Relaxed structures from a DFT study of these cases:
- tricarbonyl(trimethylenemethane)ruthenium adsorbed on a full inhibitor layer of hexanethiol (bound by HexSH → C6H13S* + ½ H2; 5.6 per nm²) on bare TiN(100)
- the reaction [C6H13S]* + Ru(tmm)(CO)3 → [C6H13S]Ru(tmm)(CO)2* + CO (Ru(tmm)(CO)3 = tricarbonyl(trimethylenemethane)ruthenium) at a full inhibitor layer of hexanethiol (bound by HexSH → C6H13S* + ½ H2; 5.6 per nm²) on bare TiN(100)
- the reaction Ru(tmm)(CO)3 → Ru(tmm)(CO)2* + CO* (Ru(tmm)(CO)3 = tricarbonyl(trimethylenemethane)ruthenium) at a full inhibitor layer of hexanethiol (bound by HexSH → C6H13S* + ½ H2; 5.6 per nm²) on bare TiN(100)
- tricarbonyl(trimethylenemethane)ruthenium adsorbed on a full inhibitor layer of hexanethiol (bound by HexSH → C6H13S* + ½ H2; 5.6 per nm²), less one molecule per cell, on bare TiN(100)
- the reaction Ru(tmm)(CO)3 → Ru(tmm)(CO)2* + CO* (Ru(tmm)(CO)3 = tricarbonyl(trimethylenemethane)ruthenium) at a full inhibitor layer of hexanethiol (bound by HexSH → C6H13S* + ½ H2; 5.6 per nm²), less one molecule per cell, on bare TiN(100)
- the reaction [C6H13S]* + Ru(tmm)(CO)3 → [C6H13S]Ru(tmm)(CO)2* + CO (Ru(tmm)(CO)3 = tricarbonyl(trimethylenemethane)ruthenium) at a full inhibitor layer of hexanethiol (bound by HexSH → C6H13S* + ½ H2; 5.6 per nm²), less one molecule per cell, on bare TiN(100)

They can include metastable forms and reference structures, such as a clean host or a free molecule. Learned potentials proposed many of the starting structures, and made any amorphous part.

A slab (C54H117N80S9Ti80), relaxed in r2SCAN+rVV10 with the first 80 atoms held:
340
Lattice="13.3585 0 0 0 13.3585 0 0 0 30" pbc="T T F"
N 0 0 6
N 6.679 0 6
Ti 4.676 0.668 6
Ti 11.355 0.668 6
N 2.672 1.336 6
N 9.351 1.336 6
Ti 0.668 2.004 6
Ti 7.347 2.004 6
N 5.343 2.672 6
N 12.023 2.672 6
Ti 3.34 3.34 6
Ti 10.019 3.34 6
N 1.336 4.008 6
N 8.015 4.008 6
Ti 6.011 4.676 6
Ti 12.691 4.676 6
N 4.008 5.343 6
N 10.687 5.343 6
Ti 2.004 6.011 6
Ti 8.683 6.011 6
N 0 6.679 6
N 6.679 6.679 6
Ti 4.676 7.347 6
Ti 11.355 7.347 6
N 2.672 8.015 6
N 9.351 8.015 6
Ti 0.668 8.683 6
Ti 7.347 8.683 6
N 5.343 9.351 6
N 12.023 9.351 6
Ti 3.34 10.019 6
Ti 10.019 10.019 6
N 1.336 10.687 6
N 8.015 10.687 6
Ti 6.011 11.355 6
Ti 12.691 11.355 6
N 4.008 12.023 6
N 10.687 12.023 6
Ti 2.004 12.691 6
Ti 8.683 12.691 6
Ti 0 0 8.112
Ti 6.679 0 8.112
N 4.676 0.668 8.112
N 11.355 0.668 8.112
Ti 2.672 1.336 8.112
Ti 9.351 1.336 8.112
N 0.668 2.004 8.112
N 7.347 2.004 8.112
Ti 5.343 2.672 8.112
Ti 12.023 2.672 8.112
N 3.34 3.34 8.112
N 10.019 3.34 8.112
Ti 1.336 4.008 8.112
Ti 8.015 4.008 8.112
N 6.011 4.676 8.112
N 12.691 4.676 8.112
Ti 4.008 5.343 8.112
Ti 10.687 5.343 8.112
N 2.004 6.011 8.112
N 8.683 6.011 8.112
Ti 0 6.679 8.112
Ti 6.679 6.679 8.112
N 4.676 7.347 8.112
N 11.355 7.347 8.112
Ti 2.672 8.015 8.112
Ti 9.351 8.015 8.112
N 0.668 8.683 8.112
N 7.347 8.683 8.112
Ti 5.343 9.351 8.112
Ti 12.023 9.351 8.112
N 3.34 10.019 8.112
N 10.019 10.019 8.112
Ti 1.336 10.687 8.112
Ti 8.015 10.687 8.112
N 6.011 11.355 8.112
N 12.691 11.355 8.112
Ti 4.008 12.023 8.112
Ti 10.687 12.023 8.112
N 2.004 12.691 8.112
N 8.683 12.691 8.112
Ti 4.681 0.681 10.22
Ti 11.342 0.659 10.236
Ti 0.68 2.011 10.225
Ti 7.338 1.989 10.231
Ti 3.327 3.345 10.239
Ti 10.033 3.339 10.223
Ti 6.019 4.659 10.207
Ti 12.678 4.672 10.239
Ti 2.019 6.021 10.229
Ti 8.69 5.995 10.217
N 6.676 6.682 10.235
Ti 4.65 7.337 10.229
Ti 11.359 7.359 10.239
Ti 0.664 8.672 10.242
Ti 7.372 8.695 10.232
N 5.344 9.349 10.237
Ti 3.329 10.035 10.21
Ti 10.006 10.01 10.232
Ti 5.999 11.369 10.218
Ti 12.704 11.356 10.229
Ti 1.987 12.688 10.234
Ti 8.696 12.685 10.234
N 13.352 0.008 10.268
N 2.675 1.332 10.27
N 9.345 1.338 10.268
N 5.336 2.677 10.265
N 12.028 2.661 10.27
N 1.33 4.02 10.269
N 8.022 3.99 10.259
N 4.014 5.337 10.27
N 10.687 5.351 10.268
N 0.003 6.671 10.275
N 2.668 8.025 10.272
N 9.353 8.005 10.266
N 12.019 9.356 10.273
N 1.334 10.679 10.271
N 8.007 10.692 10.264
N 3.997 12.038 10.26
N 10.691 12.01 10.273
N 6.684 13.351 10.268
N 4.732 0.7 12.25
N 6.076 4.695 12.231
Ti 6.68 6.684 12.219
Ti 5.342 9.352 12.222
N 3.39 10.06 12.24
N 11.288 0.632 12.291
N 0.727 2.039 12.261
N 7.281 1.97 12.289
N 3.277 3.317 12.304
N 10.075 3.365 12.262
N 12.621 4.643 12.287
N 8.616 5.962 12.25
N 2.079 6.05 12.266
N 11.409 7.369 12.302
N 0.612 8.655 12.311
N 9.945 9.981 12.288
N 5.936 11.336 12.258
N 12.751 11.385 12.262
N 1.94 12.665 12.299
N 8.737 12.717 12.282
Ti 13.354 0.019 12.377
Ti 2.687 1.323 12.376
Ti 9.341 1.356 12.38
Ti 12.037 2.648 12.371
Ti 5.334 2.703 12.372
Ti 1.332 4.036 12.376
Ti 8.034 3.965 12.357
Ti 4.034 5.337 12.378
Ti 10.664 5.372 12.368
Ti 0.013 6.661 12.379
N 4.683 7.352 12.4
Ti 2.679 8.039 12.392
Ti 9.351 7.998 12.377
N 7.341 8.684 12.403
Ti 12.02 9.367 12.383
Ti 1.36 10.657 12.38
Ti 8.002 10.689 12.375
Ti 10.701 11.997 12.372
Ti 3.987 12.066 12.368
Ti 6.693 13.324 12.361
S 3.616 0.129 14.52
S 12.94 1.397 14.516
S 8.92 2.739 14.528
S 4.957 4.153 14.505
S 0.877 5.429 14.509
S 10.036 6.787 14.538
S 2.332 9.427 14.548
S 11.631 10.734 14.522
S 7.555 11.954 14.523
H 7.234 7.839 14.755
H 8.013 5.501 14.896
H 5.368 10.998 14.93
H 12.03 4.575 14.989
H 10.769 0.542 15.144
H 6.733 1.881 15.099
H 9.455 9.916 15.116
H 2.756 3.414 15.161
H 0.182 8.577 15.231
H 1.45 12.671 15.212
C 8.537 6.287 15.452
C 6.289 11.105 15.518
C 7.675 2.018 15.643
C 12.93 4.77 15.585
C 11.716 0.706 15.672
C 3.707 3.56 15.684
C 7.621 7.474 15.716
C 1.133 8.752 15.745
C 10.395 10.044 15.662
H 6.666 10.101 15.736
C 2.404 12.853 15.72
H 8.033 1.022 15.917
H 4.039 2.581 16.035
H 13.276 3.804 15.959
H 10.739 9.048 15.953
H 12.088 13.083 15.977
H 1.515 7.78 16.067
H 8.218 8.299 16.119
H 2.778 11.886 16.065
H 5.919 6.295 16.325
H 12.275 6.679 16.308
H 3.245 5.515 16.442
H 8.876 5.832 16.387
H 1.781 1.389 16.52
H 11.077 2.561 16.533
H 7.005 3.827 16.598
H 5.74 8.015 16.586
H 0.536 10.638 16.578
H 9.799 11.899 16.561
H 5.506 12.802 16.566
C 12.615 5.725 16.722
C 6.458 7.188 16.661
C 3.553 4.54 16.836
C 6.004 11.858 16.809
C 2.224 0.457 16.886
C 11.52 1.62 16.871
C 7.456 2.87 16.885
C 0.943 9.685 16.931
C 10.193 10.929 16.879
H 10.684 4.839 17.071
H 3.21 0.715 17.293
H 12.501 1.865 17.297
H 8.426 3.1 17.343
H 4.531 4.684 17.306
H 0.171 5.932 17.29
H 4.226 10.735 17.305
H 6.955 12.121 17.287
H 5.606 1.912 17.434
H 1.585 3.876 17.397
H 1.921 9.902 17.378
H 8.27 10.131 17.439
H 11.164 11.119 17.353
H 9.655 0.771 17.549
H 12.396 8.895 17.561
H 0.367 12.987 17.598
C 11.553 5.164 17.658
C 5.161 11.05 17.787
C 6.569 2.158 17.9
C 2.552 4.064 17.881
C 9.251 10.3 17.9
C 10.649 0.996 17.956
C 0.024 9.098 17.997
H 5.694 10.123 18.041
C 1.362 13.228 17.996
H 11.939 4.261 18.143
C 6.872 7.036 18.122
H 7.024 1.194 18.165
H 10.599 7.005 18.235
H 9.629 9.307 18.181
H 11.076 0.031 18.257
H 2.878 3.1 18.288
H 7.44 6.107 18.262
H 0.415 8.125 18.322
H 1.794 12.275 18.325
H 7.551 7.854 18.397
H 2.099 6.04 18.608
C 11.116 6.164 18.719
H 4.984 6.247 18.759
H 4.286 12.73 18.805
H 0.784 1.752 18.88
H 10.038 2.836 18.888
H 5.849 3.917 18.917
H 5.121 7.976 18.939
H 12.856 10.989 18.887
H 8.64 12.118 18.872
C 2.362 5.056 19.021
C 5.675 7.037 19.064
C 9.077 11.15 19.149
C 4.854 11.826 19.06
C 1.216 0.794 19.198
C 10.505 1.89 19.181
C 6.329 2.963 19.17
H 12.004 6.594 19.198
C 13.222 10.006 19.211
H 9.345 5.097 19.318
H 0.36 4.438 19.499
H 3.314 5.198 19.546
H 5.795 12.179 19.501
H 2.214 1.035 19.592
H 11.503 2.154 19.556
H 7.295 3.222 19.626
H 10.064 11.38 19.571
H 4.532 1.919 19.708
H 0.849 10.19 19.659
H 3.152 10.657 19.65
C 10.223 5.557 19.792
H 11.303 9.261 19.823
H 7.246 10.219 19.786
H 8.702 0.993 19.927
H 12.725 13.338 19.921
C 1.303 4.625 20.027
C 4.083 11.026 20.099
C 5.472 2.219 20.187
C 8.216 10.492 20.219
C 0.367 0.198 20.312
C 9.697 1.257 20.306
H 10.764 4.74 20.282
C 12.286 9.444 20.272
H 9.202 7.376 20.36
H 4.659 10.134 20.374
H 5.976 1.286 20.467
H 1.599 3.668 20.47
C 6.058 6.852 20.524
H 8.686 9.551 20.527
H 10.166 0.31 20.599
H 12.653 8.464 20.594
H 0.79 12.591 20.608
H 6.6 5.913 20.671
H 0.777 6.616 20.696
C 9.773 6.572 20.831
H 6.707 7.662 20.867
C 1.081 5.657 21.123
H 3.201 12.74 21.089
H 4.641 3.958 21.179
H 5.178 6.833 21.171
H 11.763 11.339 21.196
H 7.534 12.325 21.16
H 13.169 2.066 21.267
H 9.054 3.093 21.267
H 10.632 7.024 21.333
C 3.769 11.842 21.346
C 5.175 3.039 21.434
C 8.006 11.379 21.439
C 0.254 1.103 21.531
C 9.557 2.158 21.525
C 12.138 10.353 21.485
H 9.136 6.119 21.593
H 1.998 5.829 21.693
H 0.305 5.344 21.825
H 4.688 12.167 21.839
H 10.537 2.416 21.935
H 6.099 3.327 21.942
H 8.959 11.619 21.916
H 1.239 1.304 21.962
H 13.1 10.505 21.982
H 4.563 2.483 22.146
H 3.184 11.272 22.071
H 11.445 9.934 22.218
H 7.371 10.895 22.184
H 12.994 0.652 22.31
H 8.98 1.675 22.316

A slab (C61H123N80O3RuS9Ti80), relaxed in r2SCAN+rVV10 with the first 80 atoms held:
357
Lattice="13.3585 0 0 0 13.3585 0 0 0 32.5" pbc="T T F"
N 0 0 6
N 6.679 0 6
Ti 4.676 0.668 6
Ti 11.355 0.668 6
N 2.672 1.336 6
N 9.351 1.336 6
Ti 0.668 2.004 6
Ti 7.347 2.004 6
N 5.343 2.672 6
N 12.023 2.672 6
Ti 3.34 3.34 6
Ti 10.019 3.34 6
N 1.336 4.008 6
N 8.015 4.008 6
Ti 6.011 4.676 6
Ti 12.691 4.676 6
N 4.008 5.343 6
N 10.687 5.343 6
Ti 2.004 6.011 6
Ti 8.683 6.011 6
N 0 6.679 6
N 6.679 6.679 6
Ti 4.676 7.347 6
Ti 11.355 7.347 6
N 2.672 8.015 6
N 9.351 8.015 6
Ti 0.668 8.683 6
Ti 7.347 8.683 6
N 5.343 9.351 6
N 12.023 9.351 6
Ti 3.34 10.019 6
Ti 10.019 10.019 6
N 1.336 10.687 6
N 8.015 10.687 6
Ti 6.011 11.355 6
Ti 12.691 11.355 6
N 4.008 12.023 6
N 10.687 12.023 6
Ti 2.004 12.691 6
Ti 8.683 12.691 6
Ti 0 0 8.112
Ti 6.679 0 8.112
N 4.676 0.668 8.112
N 11.355 0.668 8.112
Ti 2.672 1.336 8.112
Ti 9.351 1.336 8.112
N 0.668 2.004 8.112
N 7.347 2.004 8.112
Ti 5.343 2.672 8.112
Ti 12.023 2.672 8.112
N 3.34 3.34 8.112
N 10.019 3.34 8.112
Ti 1.336 4.008 8.112
Ti 8.015 4.008 8.112
N 6.011 4.676 8.112
N 12.691 4.676 8.112
Ti 4.008 5.343 8.112
Ti 10.687 5.343 8.112
N 2.004 6.011 8.112
N 8.683 6.011 8.112
Ti 0 6.679 8.112
Ti 6.679 6.679 8.112
N 4.676 7.347 8.112
N 11.355 7.347 8.112
Ti 2.672 8.015 8.112
Ti 9.351 8.015 8.112
N 0.668 8.683 8.112
N 7.347 8.683 8.112
Ti 5.343 9.351 8.112
Ti 12.023 9.351 8.112
N 3.34 10.019 8.112
N 10.019 10.019 8.112
Ti 1.336 10.687 8.112
Ti 8.015 10.687 8.112
N 6.011 11.355 8.112
N 12.691 11.355 8.112
Ti 4.008 12.023 8.112
Ti 10.687 12.023 8.112
N 2.004 12.691 8.112
N 8.683 12.691 8.112
Ti 4.694 0.677 10.225
Ti 11.334 0.659 10.237
Ti 0.68 2.012 10.219
Ti 7.338 1.998 10.231
Ti 3.331 3.332 10.232
Ti 10.034 3.346 10.22
Ti 6.023 4.677 10.23
Ti 12.682 4.668 10.231
Ti 2.028 6.017 10.224
Ti 8.683 5.999 10.231
Ti 11.365 7.345 10.214
Ti 0.656 8.673 10.236
N 5.343 9.348 10.211
Ti 3.358 10.021 10.235
Ti 10.003 10.008 10.236
Ti 5.993 11.348 10.243
Ti 12.692 11.359 10.214
Ti 1.984 12.683 10.226
Ti 8.681 12.696 10.221
N 13.347 0.009 10.261
N 2.676 1.325 10.266
N 9.343 1.343 10.274
N 5.341 2.679 10.265
N 12.028 2.66 10.268
N 1.335 4.016 10.262
N 8.022 3.997 10.27
N 4.021 5.342 10.282
N 10.688 5.347 10.262
N 0.009 6.667 10.274
N 6.679 6.682 10.267
Ti 4.679 7.361 10.283
N 2.672 8.024 10.276
N 9.345 8.007 10.271
Ti 7.325 8.686 10.274
N 12.014 9.356 10.261
N 1.333 10.677 10.256
N 8.004 10.687 10.273
N 3.997 12.035 10.264
N 10.681 12.011 10.265
N 6.682 13.355 10.258
N 10.087 3.368 12.243
N 2.067 6.049 12.243
N 11.399 7.376 12.239
N 3.348 10.065 12.247
N 12.733 11.384 12.24
N 11.276 0.63 12.29
N 4.73 0.697 12.272
N 0.728 2.033 12.252
N 7.29 1.979 12.29
N 3.276 3.306 12.284
N 12.639 4.644 12.3
N 6.071 4.689 12.271
N 8.661 5.977 12.298
Ti 6.699 6.685 12.332
Ti 9.356 7.991 12.335
N 0.589 8.645 12.28
Ti 5.343 9.367 12.344
N 9.951 9.984 12.288
Ti 7.992 10.7 12.332
N 5.976 11.383 12.276
N 1.917 12.654 12.268
N 8.727 12.694 12.263
Ti 13.336 0.017 12.365
Ti 2.676 1.312 12.365
Ti 9.338 1.358 12.389
Ti 5.342 2.688 12.386
Ti 12.042 2.653 12.37
Ti 1.343 4.022 12.38
Ti 8.043 3.989 12.375
Ti 4.037 5.329 12.379
Ti 10.693 5.365 12.41
Ti 0.013 6.644 12.37
N 4.665 7.324 12.419
Ti 2.658 8.044 12.382
N 7.375 8.68 12.394
Ti 12.009 9.373 12.367
Ti 1.342 10.665 12.365
Ti 10.684 11.992 12.37
Ti 3.99 12.054 12.371
Ti 6.698 13.338 12.416
C 5.309 9.662 14.415
S 3.495 0.026 14.487
S 12.93 1.418 14.488
S 8.984 2.861 14.505
S 1.106 5.337 14.52
S 2.115 9.451 14.502
S 11.634 10.799 14.495
S 4.936 3.926 14.558
S 10.599 6.642 14.588
O 6.969 6.757 14.644
S 7.587 12.508 14.632
H 13.289 8.572 15.087
H 1.339 12.472 15.132
H 10.738 0.626 15.151
H 2.808 2.947 15.195
H 6.84 2.102 15.277
H 12.431 4.406 15.42
H 9.54 9.932 15.374
O 5.312 9.895 15.549
C 6.675 7.309 15.632
C 0.87 8.741 15.624
C 2.282 12.679 15.649
C 11.697 0.777 15.66
C 7.816 2.245 15.75
C 3.77 3.092 15.698
H 8.784 5.551 15.749
H 3.3 7.69 15.695
H 5.471 12.06 15.716
C 0.079 4.578 15.814
H 4.222 6.107 15.799
C 10.544 10.1 15.779
H 4.189 2.102 15.887
H 1.25 7.761 15.917
H 6.051 0.306 16.017
H 8.191 1.263 16.044
H 0.514 3.597 16.027
C 9.796 5.851 16.02
H 10.965 9.122 16.026
H 2.697 11.718 15.964
C 6.364 12.619 15.977
H 12.054 13.152 15.973
H 10.347 4.928 16.225
C 3.962 7.047 16.26
H 1.605 1.164 16.516
H 11.098 2.649 16.526
H 13.323 10.425 16.614
H 7.214 4.093 16.676
C 2.074 0.233 16.848
H 3.068 4.794 16.782
H 12.864 6.366 16.844
C 0.674 9.627 16.848
H 9.863 11.865 16.803
C 11.553 1.709 16.854
C 7.707 3.156 16.961
C 3.639 3.888 16.982
H 9.262 7.684 17.011
Ru 5.696 8.181 16.983
C 10.503 11.001 17.009
C 0.054 5.445 17.063
H 1.614 10.137 17.073
H 12.551 1.958 17.23
C 9.802 6.76 17.24
H 11.507 11.399 17.197
H 3.054 0.498 17.257
H 8.713 3.421 17.303
H 4.644 4.203 17.265
H 1.079 5.747 17.312
H 7.267 11.179 17.307
C 6.872 12.199 17.344
H 10.834 7.052 17.467
H 9.73 0.854 17.638
H 3.162 9.186 17.639
H 0.249 12.684 17.571
H 7.708 12.842 17.644
C 4.041 7.203 17.676
H 5.922 2.27 17.8
H 5.535 5.619 17.908
H 12.604 8.424 17.934
C 10.743 1.093 17.987
H 1.997 2.886 17.964
H 11.761 4.457 18.032
C 1.244 12.945 17.953
C 6.953 2.49 18.109
C 0.245 8.85 18.086
H 9.057 9.83 18.09
H 5.16 13.222 18.141
C 3.024 3.191 18.185
H 0.92 7.997 18.223
C 3.844 8.53 18.166
H 5.035 11.473 18.185
H 1.714 11.998 18.241
H 11.196 0.136 18.264
H 7.417 1.521 18.326
C 12.794 4.738 18.263
H 8.111 5.916 18.256
C 5.194 6.571 18.28
C 10.039 10.275 18.266
H 3.575 2.271 18.416
H 13.328 3.796 18.444
C 6.689 8.954 18.396
C 5.729 12.306 18.356
C 9.173 6.097 18.46
H 10.718 9.438 18.468
H 9.626 5.11 18.618
H 0.611 1.402 18.933
H 10.171 2.924 18.975
C 1.107 0.458 19.195
C 10.668 1.978 19.224
H 6.472 4.298 19.176
H 2.523 5.046 19.151
H 3.996 8.732 19.219
H 12.931 10.546 19.232
H 12.312 6.531 19.335
H 5.388 6.754 19.332
C 0.261 9.701 19.347
H 9.224 11.959 19.333
C 6.944 3.33 19.379
C 3.036 4.109 19.403
H 11.685 2.247 19.533
C 12.818 5.581 19.53
O 7.021 9.229 19.466
H 1.261 10.14 19.464
C 9.989 11.188 19.485
H 2.107 0.732 19.552
H 4.07 4.393 19.631
H 8.939 7.932 19.552
H 10.943 11.725 19.559
H 7.976 3.564 19.662
C 9.304 6.922 19.734
H 0.496 5.842 19.776
H 3.497 11.32 19.84
C 6.162 12.355 19.816
H 6.89 13.165 19.931
H 10.363 7.031 19.995
H 12.698 12.876 19.974
H 8.942 1.022 20.073
H 6.684 11.435 20.09
H 5.225 2.38 20.244
C 0.342 13.146 20.327
C 9.951 1.313 20.39
H 1.368 3.209 20.404
H 4.488 0.162 20.504
H 11.136 4.629 20.458
H 12.277 8.482 20.491
H 10.466 0.381 20.633
C 6.233 2.675 20.555
C 2.394 3.506 20.642
H 7.522 6.103 20.601
C 13.272 8.925 20.608
H 0.836 12.203 20.579
C 12.164 4.896 20.724
H 0.605 8.081 20.713
H 8.793 9.926 20.744
H 6.75 1.748 20.825
C 9.735 10.47 20.804
C 3.986 11.45 20.809
C 4.999 12.589 20.779
H 2.918 2.581 20.912
H 12.677 3.947 20.919
C 8.55 6.318 20.912
H 10.511 9.713 20.956
H 4.471 10.504 21.066
H 8.993 5.348 21.165
H 13.079 1.592 21.36
H 9.346 3.118 21.437
H 5.658 4.525 21.528
H 3.202 11.636 21.546
C 0.227 0.648 21.576
C 9.866 2.178 21.639
H 1.909 5.402 21.568
C 6.151 3.581 21.775
C 2.392 4.457 21.83
H 11.618 6.675 21.84
H 12.619 10.62 21.795
H 5.395 12.746 21.788
H 7.984 8.137 21.944
C 13.308 9.775 21.87
H 8.891 12.146 21.894
H 1.214 0.89 21.979
H 10.861 2.43 22.013
C 12.156 5.737 21.993
H 0.95 10.181 22.041
C 9.693 11.41 22.002
C 8.525 7.21 22.146
H 10.631 11.963 22.112
H 7.147 3.825 22.152
H 3.409 4.688 22.152
H 13.17 5.989 22.31
H 13.019 0.14 22.36
H 9.328 1.667 22.441
H 9.535 7.481 22.463
H 5.591 3.114 22.587
H 1.857 4.036 22.684
H 11.67 5.207 22.815
H 13.029 9.194 22.751
H 9.521 10.861 22.93
H 8.035 6.713 22.986
